Relaxed structures from a DFT study of As on O's site in HfZrO4 (P21)

They can include metastable forms and reference structures, such as a clean host or a free molecule. Learned potentials proposed many of the starting structures, and made any amorphous part.

A periodic cell (AsHf16O63Zr16, charge +4, atomic moments summing to 0.7 μB), relaxed in r2SCAN:
96
Lattice="-0.0046 0 10.5321 10.0993 0 5.2652 -0.0023 10.1551 5.266" pbc="T T T"
O 0.057 1.301 1.206
Zr 1.13 2.828 2.408
As 1.826 0.078 2.997
O 2.905 3.187 3.34
O 0.445 1.212 3.774
O 0.151 6.323 3.869
O 5.342 1.34 3.977
O 0.181 3.81 4.029
O 2.813 0.564 4.479
O 2.816 5.839 4.52
O 7.973 0.683 4.631
Hf 3.908 2.609 5.133
Hf 1.167 5.073 5.415
Hf 6.262 0.026 5.516
O 7.227 3.25 5.935
O 2.189 3.268 5.951
O 2.195 8.403 5.97
O 4.846 6.344 6.444
O 4.817 1.282 6.489
O 4.843 3.826 6.625
O 2.157 5.811 7.135
O 7.192 5.751 7.146
O 2.175 0.738 7.218
O 7.233 0.751 7.211
Zr 1.165 2.585 7.743
Zr 6.223 2.596 7.719
Zr 1.121 7.54 7.663
Zr 6.297 7.541 7.699
Zr 3.865 5.109 8.044
Zr 4.39 10.15 8.045
Zr 3.897 0.015 8.104
Zr 8.879 5.107 8.06
O 2.886 8.556 8.521
O 7.958 3.235 8.602
O 2.879 3.292 8.62
O 7.942 8.293 8.598
O 0.168 1.25 9.085
O 5.257 1.289 9.148
O 0.138 6.337 9.085
O 5.194 6.383 9.118
O 0.193 3.804 9.309
O 5.247 3.845 9.29
O 5.346 8.891 9.334
O 0.21 8.88 9.382
O 8.006 0.751 9.838
O 7.852 5.824 9.802
O 2.788 5.965 9.757
O 2.836 0.765 9.939
Hf 3.877 2.573 10.344
Hf 8.886 2.591 10.384
Hf 8.873 7.601 10.354
Hf 3.879 7.653 10.379
Hf 6.284 0.004 10.642
Hf 1.151 5.128 10.625
Hf 6.173 5.118 10.68
Hf 1.101 10.089 10.971
O 2.196 3.317 11.229
O 7.249 3.3 11.23
O 2.207 8.332 11.282
O 7.234 8.362 11.258
O 4.854 1.303 11.745
O 9.846 1.282 11.745
O 9.887 6.344 11.716
O 4.801 6.384 11.717
O 4.855 3.838 11.895
O 9.907 3.82 11.906
O 4.864 8.914 11.943
O 9.869 8.875 11.885
O 7.165 5.778 12.437
O 7.089 0.675 12.507
O 2.096 5.692 12.45
Zr 6.239 2.633 12.986
Zr 1.19 7.549 13.039
Zr 6.211 7.617 13.004
Zr 8.842 0 13.337
Zr 3.853 5.087 13.31
Zr 8.876 5.072 13.306
Zr 8.867 10.112 13.309
O 7.954 3.219 13.876
O 2.861 8.367 13.899
O 7.939 8.357 13.866
O 5.198 6.358 14.377
O 5.223 3.838 14.559
O 0.153 8.848 14.563
O 5.244 8.897 14.596
O 7.869 5.837 15.063
Hf 8.935 2.527 15.622
Hf 3.86 7.61 15.614
Hf 8.915 7.588 15.62
Hf 1.105 10.077 15.797
Hf 6.206 5.079 15.923
O 7.301 8.387 16.488
O 9.904 6.367 16.973
O 9.831 3.876 17.125
O 4.967 8.856 17.159
O 9.924 8.873 17.267
